Relaxed point defects in SiC (P63mc)

Each is one defect in a periodic cell, named by the atoms that it adds and removes. Nearby atoms may have rearranged, and its site needn't be the most stable one. Unless it was free, the lattice is the bulk crystal's, which may come from another functional.

One interstitial Zn atom (C92Si92Zn, charge +2), relaxed in r2SCAN:
185
Lattice="1.5388 7.996 10.0762 10.7718 7.996 0 -9.233 10.6613 0" pbc="T T T"
Si -3.074 5.33 0.002
Si 6.15 5.333 0.002
Si -0.009 5.358 0.001
Si 3.086 5.359 0.001
Si -4.595 7.974 0.002
Si -1.535 8 0.002
Si 1.539 8.003 -0.001
Si 4.611 8.003 0
Si -3.049 10.655 0.002
Si 0.008 10.661 0.001
Si 6.151 10.662 0
Si -1.539 13.32 0.002
Si 1.537 13.321 0
Si 4.621 13.322 0
Si -0.021 15.968 0
Zn -7.694 11.549 1.259
C 1.538 2.725 1.909
C -0.005 5.338 1.889
C 3.081 5.338 1.889
C -4.613 7.99 1.889
C -1.539 7.997 1.889
C 1.538 7.999 1.887
C 4.615 7.999 1.887
C 7.687 7.996 1.888
C -6.103 10.63 1.91
C -3.07 10.661 1.89
C 0.002 10.66 1.887
C 3.076 10.663 1.885
C 6.149 10.661 1.888
C 9.198 10.681 1.885
C -4.581 13.345 1.887
C -1.533 13.323 1.888
C 1.538 13.319 1.886
C 4.622 13.319 1.887
C 7.692 13.331 1.889
C 3.078 15.95 1.884
C -3.074 15.997 1.89
C -0.005 15.983 1.888
C 1.486 18.626 1.909
Si -1.551 4.465 2.527
Si 1.538 4.493 2.535
Si -3.071 7.105 2.524
Si 0 7.119 2.521
Si 3.078 7.12 2.519
Si 6.146 7.109 2.521
Si -4.572 9.747 2.538
Si -1.527 9.771 2.523
Si 1.541 9.776 2.516
Si 4.609 9.776 2.515
Si 7.667 9.771 2.524
Si -3.05 12.435 2.529
Si 0.004 12.432 2.519
Si 3.079 12.436 2.516
Si 6.156 12.435 2.519
Si -4.606 15.126 2.527
Si -1.544 15.095 2.524
Si 1.525 15.078 2.524
Si 4.631 15.08 2.525
Si -0.045 17.741 2.535
Si 10.651 9.84 2.621
Si -6.036 12.506 2.622
Si 3.077 17.629 2.62
C 1.536 4.447 4.417
C -0.004 7.108 4.413
C 3.078 7.108 4.413
C -4.612 9.769 4.419
C -1.539 9.772 4.414
C 1.538 9.774 4.41
C 4.615 9.774 4.41
C 7.691 9.773 4.415
C -3.074 12.438 4.42
C 0.001 12.437 4.411
C 3.077 12.44 4.409
C 6.155 12.439 4.411
C 9.228 12.439 4.418
C -4.613 15.104 4.418
C -1.537 15.1 4.415
C 1.537 15.101 4.415
C 4.616 15.101 4.415
C 7.691 15.102 4.415
C -3.077 17.768 4.413
C -0.004 17.764 4.416
C -6.145 12.443 4.459
C 3.077 17.756 4.456
C 1.527 20.439 4.458
Si -0.009 5.335 5.039
Si -1.544 7.996 5.035
Si 1.535 7.998 5.024
Si 4.618 7.998 5.026
Si -3.071 10.661 5.046
Si -0.001 10.662 5.029
Si 3.076 10.665 5.024
Si 6.15 10.665 5.031
Si -1.531 13.325 5.043
Si 1.538 13.323 5.036
Si 4.616 13.324 5.036
Si 7.687 13.329 5.043
Si -6.152 15.996 5.034
Si -3.07 15.993 5.038
Si -0.001 15.984 5.045
Si 6.156 15.985 5.045
Si -1.542 18.657 5.039
Si 9.208 10.674 5.065
Si -4.593 13.338 5.067
Si 3.077 15.964 5.065
Si 1.525 18.647 5.061
Si 4.63 18.647 5.061
Si 3.077 21.338 5.06
C 1.534 7.992 6.92
C -3.077 10.662 6.93
C -0.005 10.662 6.918
C 3.077 10.665 6.92
C 6.158 10.664 6.919
C -4.609 13.329 6.94
C -1.536 13.327 6.93
C 1.537 13.329 6.922
C 4.617 13.33 6.923
C 7.693 13.328 6.93
C 10.767 13.323 6.923
C -6.154 15.986 6.919
C -3.072 15.989 6.924
C -0.001 15.993 6.929
C 3.076 15.985 6.938
C 6.154 15.993 6.928
C 9.227 15.991 6.922
C -4.612 18.654 6.921
C -1.535 18.657 6.923
C 1.537 18.655 6.934
C 4.619 18.656 6.934
C -0.006 21.325 6.939
C 3.077 21.325 6.935
Si -0.015 8.889 7.529
Si 3.077 8.884 7.499
Si 1.526 11.558 7.53
Si 4.626 11.559 7.53
Si -7.697 16.865 7.531
Si -4.612 16.865 7.531
Si -3.064 19.552 7.531
Si -1.541 11.552 7.556
Si 7.692 11.556 7.561
Si -3.069 14.215 7.563
Si 0 14.218 7.557
Si 3.077 14.211 7.56
Si 6.154 14.219 7.557
Si 9.23 14.216 7.555
Si -1.536 16.881 7.556
Si 1.538 16.876 7.563
Si 4.615 16.877 7.562
Si 7.689 16.881 7.557
Si 0.001 19.546 7.562
Si 3.079 19.543 7.561
Si 6.158 19.545 7.564
Si 1.535 22.21 7.562
Si 4.62 22.207 7.561
C 3.077 8.882 9.385
C 1.51 11.576 9.431
C 4.642 11.577 9.433
C -4.606 16.841 9.432
C 10.734 16.888 9.431
C 3.081 19.546 9.45
C -3.041 19.556 9.432
C 3.067 24.836 9.432
C -1.54 11.551 9.452
C -3.07 14.208 9.455
C -0.003 14.223 9.451
C 3.077 14.217 9.454
C 6.158 14.224 9.452
C 9.229 14.212 9.452
C -1.537 16.881 9.452
C 1.538 16.882 9.453
C 4.614 16.883 9.452
C 7.686 16.883 9.451
C 0.008 19.543 9.453
C 6.157 19.546 9.453
C -1.538 22.213 9.455
C 1.534 22.202 9.453
C 4.618 22.206 9.453
Si 3.076 10.797 9.968
Si 12.191 15.921 9.968
Si -4.498 18.587 9.968
Si -0.015 10.667 10.069
Si 9.202 15.986 10.075
Si 4.618 18.658 10.075
Si -3.065 21.33 10.072
Si 4.616 23.969 10.07

One interstitial N atom (C48NSi48, charge -3), loosely relaxed in r2SCAN:
97
Lattice="0 0 10.0762 9.233 5.3307 0 0 10.6613 0" pbc="T T T"
C 1.54 7.962 1.844
C 7.667 8.012 1.842
C 4.645 13.342 1.843
C 0 -0.001 1.85
C 1.539 2.666 1.85
C 3.08 5.324 1.88
C 6.161 5.334 1.88
C 4.612 7.996 1.881
C 3.078 10.66 1.852
C 6.151 10.663 1.881
C 9.232 10.655 1.88
C 7.7 13.327 1.88
Si 3.099 1.79 2.478
Si 1.538 4.423 2.532
Si 4.624 4.44 2.512
Si 0.004 7.099 2.512
Si 3.073 7.098 2.513
Si 6.152 7.114 2.513
Si 9.208 7.121 2.477
Si 1.538 9.743 2.477
Si 4.599 9.78 2.532
Si 7.684 9.771 2.513
Si 6.158 12.443 2.513
Si 7.71 15.111 2.531
C 3.196 1.846 4.291
C 9.114 7.175 4.289
C 1.538 9.631 4.289
C 1.538 4.42 4.412
C 4.637 4.457 4.403
C 3.083 7.08 4.403
C 6.132 7.118 4.401
C 4.594 9.784 4.413
C 7.671 9.789 4.403
C 6.176 12.447 4.403
C 9.229 12.412 4.401
C 7.714 15.113 4.413
Si 4.636 2.677 5.005
Si 0.004 5.306 5.022
Si 3.076 5.305 5.022
Si 6.179 5.34 5.022
Si 1.539 7.97 5.004
Si 4.6 8.01 5.023
Si 7.676 8.007 5.005
Si 6.132 10.67 5.023
Si 7.713 13.34 5.022
Si 1.538 2.522 5.083
Si 0.122 10.731 5.081
Si 2.952 10.731 5.082
N 1.536 11.546 5.697
C 4.618 2.666 6.915
C 6.134 5.332 6.911
C 3.09 5.353 6.913
C 1.539 7.996 6.914
C 4.627 7.977 6.913
C 7.695 7.996 6.914
C 6.177 10.66 6.914
C 9.223 10.68 6.912
C 7.683 13.303 6.911
C 1.541 2.823 7.033
C 3.212 10.584 7.036
C 9.093 15.909 7.035
Si 1.537 0.891 7.424
Si 1.541 6.217 7.531
Si 4.619 6.22 7.533
Si 6.156 8.885 7.531
Si 7.695 11.547 7.533
Si 6.163 14.218 7.532
Si 0.001 3.584 7.564
Si 3.081 3.587 7.564
Si 7.669 6.203 7.566
Si 3.104 8.87 7.564
Si 4.644 11.536 7.564
Si 9.205 14.198 7.566
C 1.541 0.891 9.421
C 1.541 6.199 9.43
C 4.62 6.22 9.441
C 6.138 8.895 9.43
C 7.695 11.548 9.441
C 6.178 14.226 9.431
C 3.104 3.562 9.456
C 7.68 6.238 9.458
C 0.01 8.86 9.458
C 3.074 8.862 9.457
C 9.212 8.892 9.457
C 4.635 11.566 9.456
Si 1.541 2.655 10.041
Si 0.013 10.667 10.041
Si 3.067 10.668 10.044
Si 3.083 5.325 10.071
Si 6.162 5.337 10.071
Si 1.541 7.97 10.061
Si 4.608 7.996 10.071
Si 7.673 8.01 10.059
Si 6.15 10.668 10.071
Si 9.231 10.655 10.071
Si 4.639 13.338 10.059
Si 7.704 13.325 10.071

One interstitial N atom (C48NSi48, charge -1), loosely relaxed in r2SCAN:
97
Lattice="0 0 10.0762 9.233 5.3307 0 0 10.6613 0" pbc="T T T"
Si 1.546 2.675 0.002
Si 0.013 5.327 0
Si 4.63 7.993 0.006
Si 7.715 7.997 0.002
Si 4.627 13.323 0.006
C 9.221 15.558 1.757
C 1.577 2.765 1.88
C 0.01 5.329 1.89
C 3.132 5.333 1.879
C 6.179 5.324 1.876
C 1.603 7.894 1.868
C 4.647 7.984 1.893
C 7.695 8.059 1.888
C 3.065 10.656 1.878
C 6.125 10.652 1.88
C 7.653 13.21 1.858
C 4.612 13.313 1.891
Si 3.043 1.777 2.529
Si 4.635 4.43 2.515
Si 1.591 4.505 2.516
Si 0.014 7.093 2.506
Si 3.127 7.078 2.516
Si 6.201 7.105 2.53
Si 1.578 9.662 2.49
Si 4.609 9.762 2.515
Si 7.668 9.819 2.519
Si 6.125 12.398 2.513
Si 7.642 14.956 2.466
Si 0.031 2.148 2.694
N 0.163 0.524 2.809
C 3.063 1.791 4.426
C 1.579 4.503 4.415
C 4.632 4.45 4.41
C 0.014 7.119 4.403
C 3.115 7.111 4.41
C 6.189 7.125 4.424
C 1.593 9.717 4.388
C 4.629 9.784 4.41
C 7.68 9.828 4.416
C 6.15 12.448 4.407
C 7.677 15.076 4.356
C 0.012 2.037 4.572
Si 0.028 0.105 4.689
Si 4.621 2.675 5.033
Si 6.189 5.331 5.021
Si 0.013 5.354 5.031
Si 3.114 5.357 5.042
Si 1.564 7.991 5.035
Si 4.638 8.008 5.036
Si 3.072 10.655 5.027
Si 6.149 10.689 5.041
Si 7.704 13.337 5.023
Si 1.577 2.752 5.105
Si 7.68 8.08 5.106
C 0.014 0.02 6.839
C 4.628 2.672 6.923
C 0.015 5.336 6.918
C 3.104 5.338 6.929
C 6.176 5.334 6.913
C 1.557 7.989 6.916
C 4.631 8.006 6.925
C 3.083 10.666 6.919
C 6.157 10.67 6.929
C 7.703 13.325 6.907
C 1.576 2.697 6.971
C 7.684 8.027 6.97
Si 1.528 0.891 7.531
Si 7.732 6.22 7.525
Si 0.015 8.907 7.497
Si 3.086 8.888 7.549
Si 7.706 11.552 7.545
Si 6.174 14.219 7.545
Si 0.014 3.566 7.567
Si 3.107 3.567 7.579
Si 1.557 6.22 7.551
Si 4.643 6.228 7.551
Si 6.156 8.897 7.58
Si 4.619 11.557 7.553
C 1.541 0.892 9.45
C 1.559 6.2 9.441
C 4.639 6.221 9.444
C 7.716 6.22 9.442
C 0.012 8.841 9.399
C 3.091 8.88 9.448
C 4.621 11.549 9.447
C 7.702 11.528 9.436
C 6.169 14.21 9.444
C 0.013 3.559 9.455
C 3.101 3.556 9.462
C 6.162 8.884 9.464
Si 0.011 10.606 10.032
Si 3.104 5.329 10.074
Si 6.179 5.331 10.066
Si 1.555 7.972 10.063
Si 3.075 10.66 10.072
Si 6.155 10.657 10.073
Si 7.702 13.298 10.053

One interstitial N atom (C48NSi48, charge +1), loosely relaxed in r2SCAN:
97
Lattice="0 0 10.0762 9.233 5.3307 0 0 10.6613 0" pbc="T T T"
Si 3.099 5.324 0.003
Si 4.624 7.985 0.001
Si 4.638 13.316 0.008
C 0.013 10.549 1.773
C 1.53 2.632 1.876
C 0.013 5.311 1.886
C 3.092 5.307 1.884
C 6.174 5.319 1.88
C 1.556 7.96 1.863
C 4.632 7.977 1.887
C 7.711 7.978 1.87
C 3.088 10.649 1.883
C 6.162 10.643 1.878
C 4.621 13.309 1.892
C 7.702 13.288 1.864
Si 9.223 6.978 2.294
Si 1.547 4.421 2.506
Si 4.631 4.427 2.511
Si 0.013 7.086 2.503
Si 3.094 7.081 2.504
Si 6.178 7.096 2.514
Si 1.563 9.726 2.477
Si 4.626 9.757 2.509
Si 7.702 9.767 2.502
Si 3.07 12.424 2.522
Si 6.157 12.416 2.506
Si 7.698 15.055 2.477
N 9.204 6.547 3.975
C 3.07 1.784 4.429
C 4.644 4.447 4.406
C 1.573 4.496 4.407
C 0.019 7.102 4.4
C 3.117 7.092 4.399
C 6.193 7.124 4.417
C 1.599 9.683 4.38
C 4.622 9.774 4.405
C 7.665 9.873 4.398
C 6.14 12.44 4.398
C 7.685 15.024 4.38
C 0.012 2.283 4.763
Si 4.64 2.678 5.038
Si 6.194 5.327 5.028
Si 0.012 5.353 5.035
Si 3.134 5.351 5.037
Si 1.583 7.942 5.024
Si 4.626 8 5.034
Si 0.037 10.421 4.971
Si 3.083 10.649 5.032
Si 6.126 10.701 5.035
Si 7.69 13.276 5.024
Si 7.551 8.191 5.127
Si 1.709 2.811 5.182
C 0.023 0.015 6.844
C 0.018 5.329 6.917
C 3.108 5.331 6.925
C 6.178 5.327 6.91
C 1.563 7.98 6.905
C 4.631 7.998 6.92
C 3.093 10.657 6.914
C 6.16 10.666 6.923
C 4.637 13.33 6.926
C 7.707 13.312 6.905
C 1.598 2.698 7.016
C 7.69 8.027 6.979
Si 7.706 6.221 7.524
Si 0.02 8.861 7.515
Si 3.091 8.879 7.549
Si 1.569 11.549 7.538
Si 6.18 14.21 7.549
Si 0.023 3.573 7.582
Si 3.136 3.574 7.605
Si 1.563 6.21 7.554
Si 4.643 6.223 7.554
Si 6.139 8.902 7.586
Si 7.708 11.541 7.553
Si 4.628 11.554 7.557
C 1.559 6.199 9.443
C 4.637 6.213 9.447
C 7.718 6.208 9.419
C 0.016 8.849 9.394
C 3.091 8.875 9.443
C 1.553 11.534 9.425
C 4.627 11.545 9.448
C 7.707 11.53 9.442
C 6.175 14.206 9.444
C 0.017 3.55 9.457
C 3.112 3.552 9.476
C 6.157 8.881 9.461
Si 7.703 7.992 10.049
Si 0.017 10.611 9.996
Si 1.56 2.655 10.055
Si 0.016 5.321 10.074
Si 6.175 5.322 10.061
Si 1.555 7.973 10.052
Si 3.091 10.651 10.067
Si 6.163 10.655 10.073
Si 7.708 13.304 10.052

One interstitial N atom (C48NSi48, atomic moments summing to 0.5 μB), loosely relaxed in r2SCAN:
97
Lattice="0 0 10.0762 9.233 5.3307 0 0 10.6613 0" pbc="T T T"
Si 0.015 5.317 0.003
Si 3.1 5.322 0.006
Si 4.628 7.987 0.008
Si 6.164 10.653 0.005
Si 4.636 13.317 0.009
C 0.015 10.534 1.747
C 1.538 2.637 1.876
C 0.014 5.309 1.891
C 3.096 5.308 1.885
C 6.175 5.318 1.882
C 1.56 7.953 1.863
C 4.637 7.977 1.893
C 7.724 7.969 1.875
C 3.087 10.648 1.881
C 6.166 10.639 1.884
C 4.625 13.308 1.893
C 7.702 13.285 1.862
Si 0.013 1.629 2.32
Si 1.551 4.423 2.522
Si 4.634 4.427 2.516
Si 0.013 7.083 2.507
Si 3.101 7.082 2.511
Si 6.192 7.095 2.525
Si 1.556 9.724 2.477
Si 4.626 9.758 2.515
Si 7.708 9.754 2.521
Si 3.069 12.424 2.524
Si 6.159 12.413 2.511
Si 7.704 15.055 2.478
N 0.004 1.163 3.938
C 3.064 1.792 4.426
C 4.644 4.449 4.41
C 1.602 4.535 4.415
C 0.015 7.102 4.401
C 3.13 7.104 4.403
C 6.2 7.123 4.426
C 1.592 9.674 4.379
C 4.619 9.78 4.409
C 7.659 9.868 4.414
C 6.133 12.437 4.403
C 7.671 15.003 4.381
C 0.016 2.292 4.724
Si 0.015 10.441 4.944
Si 4.628 2.677 5.036
Si 0.016 5.349 5.032
Si 6.196 5.324 5.025
Si 3.136 5.366 5.038
Si 1.584 7.942 5.021
Si 4.636 8.006 5.035
Si 3.069 10.655 5.026
Si 6.126 10.698 5.037
Si 7.68 13.273 5.021
Si 1.667 2.83 5.143
Si 7.598 8.164 5.143
C 0.015 0.017 6.834
C 0.015 5.332 6.92
C 3.109 5.338 6.929
C 6.174 5.328 6.911
C 1.561 7.981 6.904
C 4.63 8.002 6.925
C 3.09 10.659 6.911
C 6.154 10.669 6.929
C 4.633 13.333 6.926
C 7.703 13.312 6.903
C 1.596 2.709 6.999
C 7.668 8.04 6.999
Si 7.704 6.231 7.52
Si 0.017 8.866 7.504
Si 3.089 8.882 7.547
Si 1.562 11.561 7.521
Si 6.177 14.212 7.548
Si 0.016 3.569 7.577
Si 3.126 3.575 7.598
Si 1.561 6.211 7.553
Si 4.641 6.226 7.556
Si 6.139 8.906 7.597
Si 7.705 11.542 7.553
Si 4.625 11.557 7.556
C 1.558 6.197 9.444
C 7.716 6.206 9.417
C 0.017 8.844 9.382
C 3.091 8.874 9.444
C 1.551 11.536 9.417
C 7.707 11.528 9.444
C 6.175 14.205 9.445
C 0.016 3.549 9.457
C 3.111 3.552 9.474
C 4.638 6.214 9.451
C 6.155 8.883 9.472
C 4.628 11.545 9.45
Si 0.015 10.604 9.988
Si 1.558 2.657 10.059
Si 6.177 5.323 10.065
Si 1.553 7.972 10.051
Si 7.705 7.988 10.058
Si 3.087 10.653 10.064
Si 7.711 13.303 10.051

One interstitial N atom (C92NSi92, charge +2, atomic moments summing to 0.7 μB), loosely relaxed in r2SCAN:
185
Lattice="1.5388 7.996 10.0762 10.7718 7.996 0 -9.233 10.6613 0" pbc="T T T"
Si 6.151 5.341 0.01
Si -3.079 10.659 0
Si -0.002 10.661 0
Si 6.155 10.659 0
Si -4.626 13.323 0.012
Si -1.545 13.322 0.007
Si 1.54 13.321 0.005
Si 4.627 13.319 0.007
C 1.538 18.569 1.793
C 1.526 2.654 1.886
C -0.001 5.33 1.889
C 3.075 5.328 1.886
C -4.617 7.993 1.886
C -1.538 7.996 1.883
C 1.538 7.997 1.884
C 4.619 7.997 1.886
C 7.696 7.995 1.891
C 9.241 10.65 1.883
C -6.159 10.661 1.891
C -3.082 10.659 1.886
C -0.002 10.659 1.884
C 3.081 10.66 1.884
C 6.166 10.656 1.892
C -4.63 13.324 1.899
C -1.546 13.316 1.889
C 1.54 13.315 1.887
C 4.624 13.316 1.89
C 7.697 13.321 1.885
C -3.08 15.992 1.894
C -0.005 15.967 1.88
C 3.081 15.968 1.88
Si 10.769 9.677 2.248
Si -1.538 4.449 2.507
Si 1.536 4.45 2.507
Si -3.077 7.109 2.511
Si 0 7.115 2.514
Si 3.079 7.113 2.511
Si 6.153 7.107 2.52
Si -4.617 9.769 2.516
Si -1.541 9.773 2.514
Si 1.54 9.774 2.513
Si 4.619 9.773 2.515
Si 7.699 9.769 2.522
Si -6.164 12.435 2.523
Si -3.085 12.432 2.52
Si -0.002 12.432 2.519
Si 3.081 12.432 2.519
Si 6.16 12.433 2.52
Si -4.619 15.105 2.519
Si -1.547 15.089 2.516
Si 1.539 15.086 2.514
Si 4.624 15.089 2.514
Si -0.016 17.731 2.484
Si 3.091 17.732 2.484
N 1.529 19.917 4.023
C 1.558 4.524 4.408
C -0.001 7.133 4.409
C 3.088 7.135 4.407
C -4.626 9.785 4.411
C -1.543 9.781 4.408
C 1.54 9.78 4.407
C 4.62 9.779 4.411
C 7.712 9.789 4.43
C -3.084 12.434 4.413
C -0.003 12.434 4.412
C 3.078 12.436 4.412
C 6.155 12.441 4.416
C -6.176 12.456 4.43
C 9.213 12.518 4.409
C -4.612 15.112 4.414
C -1.551 15.084 4.41
C 1.538 15.088 4.41
C 4.628 15.089 4.409
C 7.686 15.13 4.407
C -0.032 17.709 4.391
C 3.106 17.713 4.39
C -3.07 17.778 4.413
C 1.539 20.944 4.78
Si -0.002 5.383 5.048
Si -1.544 8.013 5.036
Si 1.541 8.013 5.033
Si 4.628 8.01 5.038
Si -3.08 10.662 5.04
Si -0.002 10.662 5.034
Si 3.075 10.665 5.034
Si 6.135 10.672 5.047
Si -4.596 13.337 5.047
Si -1.542 13.314 5.039
Si 1.536 13.313 5.036
Si 4.612 13.32 5.041
Si 7.651 13.38 5.047
Si -0.017 15.936 5.038
Si 3.093 15.938 5.038
Si -6.112 16.045 5.042
Si -3.071 15.997 5.04
Si 6.147 16.006 5.039
Si 1.537 18.384 5.036
Si -1.537 18.657 5.047
Si 4.614 18.658 5.046
Si 9.03 10.857 5.178
Si 3.278 21.519 5.176
C 1.54 8 6.919
C -3.079 10.665 6.926
C 0 10.664 6.922
C 3.076 10.665 6.922
C 6.15 10.668 6.935
C -4.611 13.331 6.932
C -1.537 13.326 6.926
C 1.539 13.326 6.924
C 4.615 13.33 6.929
C 7.685 13.34 6.933
C 10.767 13.336 6.925
C -6.143 16.002 6.925
C -3.075 15.994 6.926
C -0.002 15.99 6.922
C 3.078 15.992 6.922
C 6.153 16.001 6.925
C 9.23 15.998 6.921
C -4.612 18.665 6.923
C -1.538 18.66 6.926
C 1.536 18.68 6.877
C 4.613 18.661 6.924
C -0.028 21.357 7.004
C 3.101 21.356 7.001
Si -0.003 8.889 7.544
Si 3.08 8.889 7.545
Si -7.689 16.884 7.542
Si -1.539 11.549 7.554
Si 1.537 11.551 7.55
Si 4.607 11.555 7.558
Si 7.648 11.582 7.607
Si -3.068 14.217 7.56
Si 0.002 14.21 7.558
Si 3.075 14.212 7.559
Si 6.145 14.229 7.563
Si 9.226 14.23 7.561
Si -4.606 16.894 7.56
Si -1.54 16.878 7.559
Si 1.538 16.869 7.556
Si 4.617 16.881 7.559
Si 7.693 16.886 7.558
Si -0.015 19.547 7.558
Si 3.09 19.546 7.557
Si 6.16 19.546 7.56
Si -3.08 19.551 7.562
Si 1.537 22.244 7.596
Si 4.661 22.239 7.601
C 3.079 8.881 9.439
C 1.538 11.551 9.447
C -1.54 16.881 9.449
C 1.538 16.885 9.442
C 4.616 16.882 9.449
C 10.77 16.876 9.438
C 0.001 19.544 9.444
C 3.073 19.544 9.443
C 3.078 24.847 9.422
C -1.542 11.551 9.45
C 4.616 11.552 9.453
C -3.076 14.214 9.452
C 0.001 14.216 9.45
C 3.076 14.217 9.452
C 6.154 14.219 9.454
C 9.233 14.215 9.453
C -4.615 16.881 9.453
C 7.695 16.881 9.452
C -3.077 19.548 9.454
C 6.156 19.544 9.451
C -1.552 22.218 9.48
C 1.535 22.208 9.467
C 4.627 22.208 9.471
Si 1.539 7.959 10
Si -0.006 10.662 10.045
Si 3.08 10.663 10.047
Si -1.538 13.329 10.073
Si 1.538 13.33 10.07
Si 4.615 13.332 10.074
Si -3.077 15.991 10.075
Si -0.003 15.994 10.072
Si 3.079 15.995 10.072
Si 6.154 15.995 10.075
Si 9.231 15.993 10.071
Si -4.615 18.657 10.072
Si 4.617 18.656 10.074
Si 1.536 23.981 10.073
Si 4.622 23.982 10.073

One interstitial Co atom (C48CoSi48, charge +3), loosely relaxed in r2SCAN:
97
Lattice="0 0 10.0762 9.233 5.3307 0 0 10.6613 0" pbc="T T T"
Si 3.07 5.323 -0.001
Si 6.149 5.326 -0.001
Si 4.604 7.989 0
Si 6.145 10.656 0
Si 9.223 10.652 0
Si 7.689 13.32 0
C 1.526 2.627 1.926
C 4.693 2.709 1.852
C 3.073 5.3 1.892
C 6.167 5.34 1.893
C 1.529 7.888 1.855
C 4.584 7.995 1.893
C 7.597 8.039 1.855
C 9.217 10.63 1.893
C 0.021 10.672 1.929
C 3.039 10.668 1.926
C 6.128 10.67 1.893
C 7.708 13.328 1.894
Si 4.631 4.465 2.526
Si 3.082 7.064 2.524
Si 6.108 7.107 2.526
Si 9.048 7.203 2.454
Si 1.531 9.562 2.455
Si 7.66 9.795 2.524
Si 6.181 12.436 2.525
Si 9.21 12.395 2.526
Si 3.243 12.533 2.455
Si 1.53 4.449 2.558
Si 4.618 9.759 2.559
Si 7.675 15.09 2.56
Co 1.528 0.882 3.218
C 0.024 1.753 4.396
C 4.601 4.432 4.414
C 1.529 4.452 4.434
C 3.068 7.109 4.415
C 6.149 7.096 4.416
C 1.53 9.803 4.395
C 4.621 9.757 4.434
C 7.69 9.762 4.415
C 3.035 12.411 4.397
C 6.14 12.425 4.413
C 9.221 12.436 4.416
C 7.671 15.087 4.435
Si 1.528 7.962 5.048
Si 7.66 8.001 5.049
Si 4.631 13.333 5.049
Si 1.53 2.72 5.097
Si 3.073 5.331 5.058
Si 6.139 5.324 5.06
Si 4.61 7.981 5.059
Si 3.121 10.623 5.096
Si 6.154 10.653 5.06
Si 9.217 10.659 5.059
Si 7.68 13.311 5.06
Si 9.171 15.955 5.099
C 1.531 2.661 6.949
C 3.072 5.325 6.935
C 6.144 5.326 6.936
C 1.53 7.999 6.924
C 4.606 7.985 6.936
C 7.695 7.984 6.925
C 3.07 10.653 6.948
C 6.149 10.656 6.936
C 9.221 10.655 6.936
C 4.598 13.314 6.926
C 7.686 13.316 6.936
C 9.223 15.984 6.949
Si 3.071 3.553 7.569
Si 1.531 6.204 7.556
Si 4.608 6.212 7.571
Si 7.681 6.21 7.568
Si 3.073 8.874 7.568
Si 6.14 8.881 7.555
Si 9.224 8.883 7.569
Si 1.531 11.543 7.559
Si 4.613 11.542 7.568
Si 7.686 11.542 7.572
Si 6.154 14.212 7.555
Si 9.22 14.204 7.569
C 1.531 6.2 9.444
C 6.136 8.884 9.444
C 1.532 11.544 9.449
C 6.161 14.216 9.444
C 3.073 3.544 9.468
C 4.61 6.213 9.464
C 7.691 6.217 9.467
C 3.065 8.878 9.467
C 9.223 8.873 9.467
C 4.606 11.547 9.467
C 7.686 11.543 9.465
C 9.23 14.21 9.467
Si 1.53 7.963 10.042
Si 7.662 8.003 10.042
Si 4.632 13.333 10.041
Si 1.531 2.645 10.056
Si 0.006 10.663 10.056
Si 3.057 10.661 10.056

One interstitial Co atom (C48CoSi48, charge +1, atomic moments summing to 1.7 μB), relaxed in r2SCAN:
97
Lattice="0 0 10.0762 9.233 5.3307 0 0 10.6613 0" pbc="T T T"
Si 3.083 5.342 0
Si 4.623 7.99 0.001
Si 6.167 10.661 0
Si 9.23 10.671 0.001
Co 1.397 11.465 1.337
C 1.549 2.741 1.902
C 4.633 2.676 1.884
C -0.001 5.334 1.888
C 3.085 5.336 1.886
C 6.143 5.334 1.886
C 9.137 5.278 1.917
C 1.543 7.959 1.885
C 4.618 7.995 1.888
C 7.662 8.02 1.884
C 3.151 10.634 1.905
C 6.163 10.666 1.885
C 7.691 13.316 1.886
Si 4.611 4.45 2.522
Si 7.64 4.412 2.538
Si 1.547 4.48 2.526
Si 3.092 7.096 2.523
Si 6.144 7.105 2.524
Si 4.654 9.762 2.527
Si 7.691 9.792 2.523
Si 6.158 12.432 2.522
Si 9.224 12.432 2.525
Si 3.139 1.812 2.568
Si 9.161 7.222 2.6
Si 1.604 9.655 2.601
C 3.078 1.778 4.431
C 4.612 4.442 4.413
C 7.682 4.437 4.42
C 1.54 4.452 4.414
C 3.081 7.108 4.415
C 6.154 7.107 4.416
C 9.223 7.119 4.446
C 1.543 9.76 4.447
C 4.625 9.77 4.415
C 7.695 9.777 4.414
C 6.151 12.437 4.413
C 9.231 12.439 4.416
Si 1.541 2.681 5.044
Si 4.623 2.67 5.046
Si 0 5.334 5.041
Si 3.08 5.334 5.042
Si 6.147 5.331 5.039
Si 9.223 5.326 5.035
Si 4.619 7.996 5.042
Si 3.092 10.656 5.044
Si 6.159 10.663 5.041
Si 7.689 13.321 5.04
Si 1.541 7.977 5.055
Si 7.678 8.009 5.054
C 1.54 2.674 6.923
C 4.619 2.668 6.926
C 0.001 5.332 6.926
C 3.08 5.334 6.925
C 6.148 5.33 6.921
C 9.228 5.328 6.923
C 1.541 7.988 6.93
C 4.617 7.998 6.926
C 7.687 8.003 6.929
C 3.085 10.66 6.923
C 6.157 10.663 6.925
C 7.688 13.321 6.921
Si 1.547 0.894 7.518
Si 3.085 3.561 7.548
Si 7.679 6.226 7.534
Si 3.079 8.878 7.549
Si 9.228 8.89 7.548
Si 4.626 11.554 7.548
Si 9.23 14.2 7.534
Si 6.157 3.555 7.554
Si 1.541 6.214 7.559
Si 4.616 6.223 7.556
Si 6.151 8.89 7.56
Si 7.696 11.548 7.555
C 1.548 0.897 9.382
C 3.094 3.568 9.442
C 6.157 3.556 9.45
C 4.616 6.223 9.449
C 7.665 6.229 9.428
C 3.08 8.87 9.445
C 9.221 8.896 9.444
C 7.696 11.55 9.449
C 4.636 11.558 9.442
C 9.226 14.186 9.429
C 1.541 6.216 9.453
C 6.153 8.889 9.453
Si 9.166 5.294 9.937
Si 1.541 2.736 10.025
Si 3.14 10.63 10.027
Si 4.62 2.669 10.073
Si 6.14 5.328 10.074
Si 1.539 7.99 10.072
Si 7.688 8.001 10.071
Si 7.684 13.317 10.074
